Relaxed point defects in BeGeN2 (Pna21)

Each is one defect in a periodic cell, named by the atoms that it adds and removes. Nearby atoms may have rearranged, and its site needn't be the most stable one. Unless it was free, the lattice is the bulk crystal's, which may come from another functional.

Ga in place of one Ge atom (Be32GaGe31N64, charge -1), loosely relaxed in r2SCAN:
128
Lattice="0 5.9068 -9.6753 0 -5.9068 -9.6753 -10.2888 5.9068 0" pbc="T T T"
N -4.772 3.633 -17.59
N -7.344 5.227 -17.592
N -2.105 2.157 -17.479
N -9.813 6.71 -17.424
Ge -0.454 -0.715 -16.941
Be -2.98 0.739 -16.937
Be -5.557 2.213 -16.935
Ge -8.186 3.694 -16.942
N -2.945 0.682 -15.17
N -5.517 2.272 -15.174
N -0.376 2.279 -15.161
N -8.081 6.586 -15.161
N -0.475 -0.801 -15.054
N -8.184 3.748 -15.064
N -3.041 3.745 -15.062
N -5.611 5.113 -15.06
Be -2.157 -0.742 -14.512
Ge -4.679 0.736 -14.515
Ge -7.254 2.219 -14.519
Ge -2.106 2.219 -14.511
Be -9.88 3.695 -14.515
Be -4.732 3.694 -14.516
Be -7.306 5.168 -14.513
Ge -9.826 6.639 -14.526
N -9.913 3.634 -12.761
N -4.771 3.636 -12.755
N -7.344 5.222 -12.752
N -2.199 5.226 -12.76
N -9.916 9.544 -12.757
N -2.201 -0.683 -12.749
N -4.678 0.792 -12.64
N -7.246 2.163 -12.647
N -2.108 2.161 -12.636
N -9.821 6.699 -12.644
N -4.679 6.699 -12.642
N -7.248 8.069 -12.639
Be -0.41 -3.691 -12.071
Ge -3.038 -2.221 -12.088
Ge -5.613 -0.737 -12.092
Ge -0.461 -0.739 -12.097
Be -8.12 0.738 -12.072
Be -2.984 0.738 -12.093
Be -5.557 2.216 -12.092
Be -0.408 2.215 -12.097
Ge -8.185 3.684 -12.092
Ge -3.036 3.695 -12.093
Ge -5.611 5.171 -12.094
Be -8.13 6.646 -12.098
N -0.382 -3.598 -10.354
N -8.047 0.666 -10.356
N -2.944 0.681 -10.334
N -5.512 2.28 -10.332
N -0.37 2.265 -10.337
N -8.088 6.586 -10.336
N -2.943 6.588 -10.337
N -5.517 8.178 -10.335
N -3.049 -2.161 -10.215
N -5.601 -0.802 -10.22
N -0.468 -0.788 -10.223
N -8.18 3.744 -10.22
N -3.051 3.742 -10.219
N -5.611 5.115 -10.219
N -0.498 5.073 -10.22
N -8.184 9.653 -10.223
Ge -2.08 -3.689 -9.688
Be -4.728 -2.214 -9.678
Be -7.311 -0.721 -9.687
Be -2.161 -0.742 -9.679
Ga -9.817 0.732 -9.672
Ge -4.682 0.737 -9.684
Ge -7.264 2.19 -9.691
Ge -2.103 2.221 -9.682
Be -9.892 3.675 -9.689
Be -4.733 3.687 -9.678
Be -7.306 5.161 -9.679
Be -2.14 5.162 -9.685
Ge -9.824 6.641 -9.68
Ge -4.671 6.644 -9.681
Ge -7.253 8.127 -9.682
Be -9.897 9.615 -9.684
N -2.2 -0.681 -7.916
N -9.917 3.633 -7.915
N -4.77 3.634 -7.914
N -7.346 5.225 -7.916
N -2.199 5.227 -7.914
N -9.92 9.541 -7.913
N -4.677 0.793 -7.805
N -7.245 2.157 -7.806
N -2.104 2.159 -7.805
N -9.82 6.7 -7.803
N -4.678 6.7 -7.804
N -7.25 8.067 -7.805
Be -0.402 -3.712 -7.256
Ge -3.034 -2.222 -7.265
Ge -5.614 -0.736 -7.263
Ge -0.463 -0.738 -7.261
Be -8.152 0.741 -7.257
Be -2.985 0.739 -7.262
Be -5.56 2.214 -7.261
Be -0.409 2.217 -7.258
Ge -8.182 3.681 -7.268
Ge -3.032 3.693 -7.263
Ge -5.612 5.17 -7.262
Be -8.13 6.646 -7.258
N -2.945 0.681 -5.501
N -5.517 2.272 -5.497
N -0.373 2.27 -5.497
N -8.093 6.587 -5.498
N -0.469 -0.794 -5.386
N -8.184 3.746 -5.389
N -3.041 3.747 -5.385
N -5.611 5.113 -5.386
Be -2.159 -0.741 -4.837
Ge -4.677 0.736 -4.842
Ge -7.253 2.219 -4.839
Ge -2.107 2.218 -4.842
Be -9.879 3.693 -4.833
Be -4.731 3.692 -4.839
Be -7.306 5.165 -4.841
Ge -9.827 6.64 -4.829
N -4.772 3.635 -3.079
N -7.341 5.221 -3.088
N -2.111 2.159 -2.971
N -9.823 6.698 -2.96
Ge -0.468 -0.736 -2.388
Be -2.98 0.738 -2.421
Be -5.557 2.214 -2.419
Ge -8.186 3.693 -2.42

Ga in place of one Ge atom (Be32GaGe31N64, charge +1), loosely relaxed in r2SCAN:
128
Lattice="0 5.9068 -9.6753 0 -5.9068 -9.6753 -10.2888 5.9068 0" pbc="T T T"
N -4.763 3.626 -17.596
N -7.329 5.231 -17.578
N -2.093 2.142 -17.482
N -9.779 6.705 -17.333
Ge -0.47 -0.715 -16.917
Be -2.99 0.735 -16.923
Be -5.554 2.215 -16.921
Ge -8.166 3.705 -16.909
N -2.94 0.679 -15.168
N -5.51 2.275 -15.171
N -0.37 2.287 -15.151
N -3.037 3.74 -15.073
N -5.614 5.106 -15.059
N -8.068 6.588 -15.127
N -0.468 -0.804 -15.038
N -8.194 3.744 -15.041
Be -2.158 -0.743 -14.506
Ge -4.675 0.737 -14.511
Ge -7.239 2.219 -14.514
Ge -2.107 2.219 -14.509
Be -9.893 3.677 -14.502
Be -4.727 3.693 -14.517
Be -7.304 5.166 -14.494
Ge -9.819 6.644 -14.514
N -4.767 3.637 -12.756
N -2.235 5.242 -12.8
N -2.197 -0.688 -12.744
N -9.946 3.585 -12.699
N -7.366 5.215 -12.74
N -4.721 6.7 -12.655
N -9.944 9.582 -12.702
N -4.665 0.793 -12.636
N -7.229 2.165 -12.642
N -2.1 2.163 -12.633
N -9.828 6.702 -12.629
N -7.271 8.083 -12.622
Be -0.446 -3.817 -12.169
Ge -3.028 -2.238 -12.111
Ge -5.589 -0.74 -12.097
Ge -0.463 -0.747 -12.104
Be -8.087 0.743 -12.1
Be -2.975 0.738 -12.092
Be -5.534 2.218 -12.097
Be -0.419 2.228 -12.093
Ge -8.191 3.666 -12.1
Ge -3.031 3.701 -12.113
Ge -5.626 5.161 -12.102
Be -8.137 6.647 -12.091
N -0.618 -4.371 -10.5
N -7.935 0.673 -10.368
N -0.713 5.811 -10.39
N -3.126 6.576 -10.354
N -2.911 0.679 -10.331
N -5.46 2.291 -10.335
N -0.359 2.301 -10.318
N -8.092 6.593 -10.323
N -5.548 8.198 -10.337
N -2.984 -2.199 -10.232
N -5.559 -0.813 -10.221
N -0.437 -0.816 -10.214
N -8.188 3.715 -10.216
N -2.993 3.782 -10.236
N -5.658 5.089 -10.223
N -8.202 9.677 -10.206
Ge -2.195 -3.798 -9.671
Be -4.715 -2.224 -9.674
Be -2.145 -0.762 -9.671
Be -7.233 -0.729 -9.675
Ge -4.652 0.734 -9.681
Ge -7.185 2.214 -9.67
Ge -2.11 2.235 -9.673
Be -4.716 3.707 -9.676
Be -7.299 5.161 -9.669
Be -2.261 5.276 -9.697
Ge -9.821 6.647 -9.673
Ge -4.791 6.637 -9.658
Ge -7.255 8.137 -9.668
Be -9.689 3.944 -9.553
Be -9.713 9.367 -9.561
Ga -9.535 0.701 -9.48
N -2.2 -0.689 -7.926
N -9.897 3.637 -7.934
N -4.765 3.642 -7.92
N -7.345 5.217 -7.913
N -2.194 5.241 -7.93
N -9.908 9.558 -7.922
N -4.669 0.794 -7.807
N -7.233 2.158 -7.791
N -2.103 2.17 -7.805
N -9.825 6.7 -7.803
N -4.698 6.699 -7.789
N -7.256 8.077 -7.799
Ge -3.031 -2.232 -7.27
Ge -5.592 -0.739 -7.257
Ge -0.478 -0.736 -7.261
Be -2.99 0.739 -7.267
Be -5.543 2.216 -7.252
Be -0.426 2.219 -7.256
Ge -3.035 3.704 -7.265
Be -8.112 6.646 -7.26
Be -0.399 -3.709 -7.242
Be -8.101 0.738 -7.182
Ge -8.16 3.677 -7.232
Ge -5.611 5.166 -7.242
N -2.958 0.677 -5.522
N -5.516 2.279 -5.496
N -0.379 2.279 -5.519
N -8.061 6.589 -5.522
N -0.468 -0.792 -5.4
N -8.19 3.749 -5.364
N -3.037 3.752 -5.393
N -5.608 5.11 -5.372
Be -2.182 -0.737 -4.866
Ge -4.69 0.733 -4.851
Ge -2.121 2.21 -4.871
Ge -9.8 6.649 -4.908
Ge -7.242 2.226 -4.819
Be -9.888 3.704 -4.83
Be -4.726 3.691 -4.838
Be -7.293 5.17 -4.833
N -4.766 3.626 -3.077
N -7.326 5.222 -3.078
N -9.769 6.71 -3.064
N -2.135 2.132 -3.004
Ge -0.49 -0.637 -2.513
Be -3.055 0.735 -2.444
Be -5.573 2.218 -2.422
Ge -8.193 3.714 -2.418
